Relaxed structures from a DFT study of atomic O adsorbed on bare 4H-SiC(11-20)

They can include metastable forms and reference structures, such as a clean host or a free molecule. Learned potentials proposed many of the starting structures, and made any amorphous part.

A slab (56 C, 1 O and 56 Si atoms), relaxed in r2SCAN+rVV10 with the first 48 atoms held:
113
Lattice="10.6518 0 0 0 10.0683 0 0 0 26" pbc="T T F"
C 5.322 3.176 5
C 10.648 3.176 5
C 0.009 8.21 5
C 5.334 8.21 5
C 3.58 0.685 5.093
C 8.906 0.686 5.093
C 1.751 5.72 5.093
C 7.077 5.72 5.093
Si 0.177 4.915 5.233
Si 5.503 4.915 5.233
Si 5.154 9.95 5.233
Si 10.48 9.95 5.233
Si 3.742 2.418 5.278
Si 9.068 2.418 5.278
Si 1.589 7.452 5.278
Si 6.915 7.453 5.278
Si 2.654 0.008 6.533
Si 7.98 0.009 6.532
C 0.896 0.635 6.545
C 6.222 0.635 6.545
Si 0.884 2.519 6.497
Si 6.21 2.519 6.497
Si 2.677 5.043 6.533
Si 8.003 5.043 6.533
C 4.435 5.669 6.545
C 9.761 5.669 6.545
Si 4.447 7.553 6.497
Si 9.773 7.553 6.497
C 2.646 3.164 6.559
C 7.971 3.164 6.558
C 2.685 8.198 6.559
C 8.011 8.198 6.559
C 3.536 0.614 8.109
C 8.862 0.615 8.109
Si 3.553 2.506 8.117
Si 8.879 2.507 8.117
C 0.009 3.133 8.095
C 5.335 3.133 8.095
Si 0.018 5.021 8.114
Si 5.344 5.021 8.114
C 1.795 5.648 8.109
C 7.121 5.649 8.109
Si 1.778 7.54 8.117
Si 7.104 7.542 8.118
C 5.322 8.167 8.096
C 10.648 8.167 8.095
Si 5.313 10.055 8.114
Si 10.639 10.055 8.114
C 0.886 0.618 9.641
C 6.204 0.612 9.631
Si 0.884 2.512 9.646
Si 6.21 2.506 9.645
C 2.661 3.145 9.648
C 7.988 3.143 9.647
Si 2.671 5.029 9.646
Si 7.996 5.029 9.644
C 4.445 5.653 9.642
C 9.773 5.652 9.644
Si 4.446 7.545 9.64
Si 9.777 7.548 9.648
C 2.668 8.174 9.649
C 8.002 8.178 9.646
Si 2.661 10.062 9.644
Si 7.982 10.067 9.646
C 3.539 0.622 11.18
C 8.862 0.613 11.178
Si 3.566 2.51 11.173
Si 8.878 2.505 11.18
C 0.012 3.137 11.201
C 5.34 3.141 11.19
Si 0.016 5.021 11.172
Si 5.351 5.016 11.164
C 1.791 5.649 11.195
C 7.126 5.652 11.18
Si 7.115 7.544 11.176
Si 1.781 7.553 11.196
C 5.337 8.164 11.181
C 10.648 8.169 11.198
Si 5.31 10.052 11.186
Si 10.63 10.056 11.167
C 6.291 0.69 12.568
Si 2.639 0.025 12.722
C 0.88 0.633 12.722
C 7.98 3.179 12.739
Si 2.701 5.009 12.736
C 4.437 5.659 12.728
C 9.764 5.686 12.738
Si 4.456 7.549 12.736
C 2.687 8.198 12.726
C 8.003 8.194 12.747
Si 7.968 0.001 12.774
Si 0.898 2.511 12.795
Si 6.216 2.515 12.794
C 2.674 3.125 12.755
Si 8.002 5.054 12.759
Si 9.784 7.566 12.81
Si 9.064 2.42 14.021
Si 0.134 4.916 14.044
Si 5.499 4.904 14.05
Si 6.898 7.48 14.043
Si 3.773 2.339 14.054
C 1.72 5.755 14.14
Si 10.488 9.938 14.051
C 8.922 0.69 14.192
C 7.061 5.739 14.184
C 3.448 0.647 14.287
C 0.001 3.184 14.292
C 5.327 3.16 14.297
Si 1.746 7.607 14.273
C 0.037 8.198 14.282
C 5.307 8.189 14.282
Si 3.975 9.137 14.868
O 2.73 8.249 15.468

A slab (56 C and 56 Si atoms), relaxed in r2SCAN+rVV10 with the first 48 atoms held:
112
Lattice="10.6518 0 0 0 10.0683 0 0 0 26" pbc="T T F"
C 5.322 3.176 5
C 10.648 3.176 5
C 0.009 8.21 5
C 5.334 8.21 5
C 3.58 0.685 5.093
C 8.906 0.686 5.093
C 1.751 5.72 5.093
C 7.077 5.72 5.093
Si 0.177 4.915 5.233
Si 5.503 4.915 5.233
Si 5.154 9.95 5.233
Si 10.48 9.95 5.233
Si 3.742 2.418 5.278
Si 9.068 2.418 5.278
Si 1.589 7.452 5.278
Si 6.915 7.453 5.278
Si 2.654 0.008 6.533
Si 7.98 0.009 6.532
C 0.896 0.635 6.545
C 6.222 0.635 6.545
Si 0.884 2.519 6.497
Si 6.21 2.519 6.497
Si 2.677 5.043 6.533
Si 8.003 5.043 6.533
C 4.435 5.669 6.545
C 9.761 5.669 6.545
Si 4.447 7.553 6.497
Si 9.773 7.553 6.497
C 2.646 3.164 6.559
C 7.971 3.164 6.558
C 2.685 8.198 6.559
C 8.011 8.198 6.559
C 3.536 0.614 8.109
C 8.862 0.615 8.109
Si 3.553 2.506 8.117
Si 8.879 2.507 8.117
C 0.009 3.133 8.095
C 5.335 3.133 8.095
Si 0.018 5.021 8.114
Si 5.344 5.021 8.114
C 1.795 5.648 8.109
C 7.121 5.649 8.109
Si 1.778 7.54 8.117
Si 7.104 7.542 8.118
C 5.322 8.167 8.096
C 10.648 8.167 8.095
Si 5.313 10.055 8.114
Si 10.639 10.055 8.114
Si 7.989 0.002 9.631
C 6.207 0.626 9.617
Si 6.199 2.52 9.643
C 4.439 5.655 9.648
Si 4.443 7.544 9.634
Si 9.785 7.543 9.642
C 8.007 8.18 9.619
C 0.889 0.612 9.652
Si 0.884 2.506 9.652
C 2.656 3.137 9.656
C 7.984 3.146 9.654
Si 2.667 5.024 9.654
Si 7.99 5.028 9.651
C 9.775 5.644 9.653
C 2.673 8.172 9.655
Si 2.657 10.061 9.653
Si 5.29 0.006 11.133
Si 7.107 7.527 11.127
C 3.499 0.599 11.209
C 8.91 0.642 11.154
Si 3.528 2.493 11.203
Si 8.893 2.532 11.184
C 0.027 3.12 11.22
C 5.299 3.156 11.181
Si 0.024 5.006 11.186
Si 5.325 5.038 11.189
C 1.808 5.627 11.211
C 7.101 5.643 11.182
Si 1.811 7.524 11.201
C 0.031 8.154 11.193
C 5.336 8.185 11.157
Si 0.015 10.043 11.196
C 6.239 0.661 12.565
C 8.045 8.178 12.57
Si 7.946 10.036 12.593
Si 6.19 2.532 12.733
C 9.738 5.639 12.737
Si 9.771 7.519 12.742
Si 0.863 2.475 12.849
C 2.658 3.106 12.813
C 7.937 3.18 12.757
Si 2.683 5.008 12.809
Si 7.955 5.116 12.801
C 4.441 5.707 12.801
Si 4.534 7.615 12.773
C 2.712 8.173 12.812
C 0.842 0.591 12.857
Si 2.704 10.054 12.864
Si 1.548 7.391 14.041
Si 8.878 2.323 14.089
Si 3.839 2.362 14.091
Si 0.09 4.832 14.062
Si 5.564 4.987 14.097
Si 7.137 7.824 14.138
Si 10.343 9.855 14.139
Si 5.594 9.981 14.14
C 3.829 0.6 14.214
C 1.676 5.648 14.211
C 7.042 5.968 14.248
C 10.5 3.068 14.299
C 5.404 3.211 14.278
C 10.597 8.127 14.293
C 8.557 0.433 14.355
C 7.298 9.577 14.879
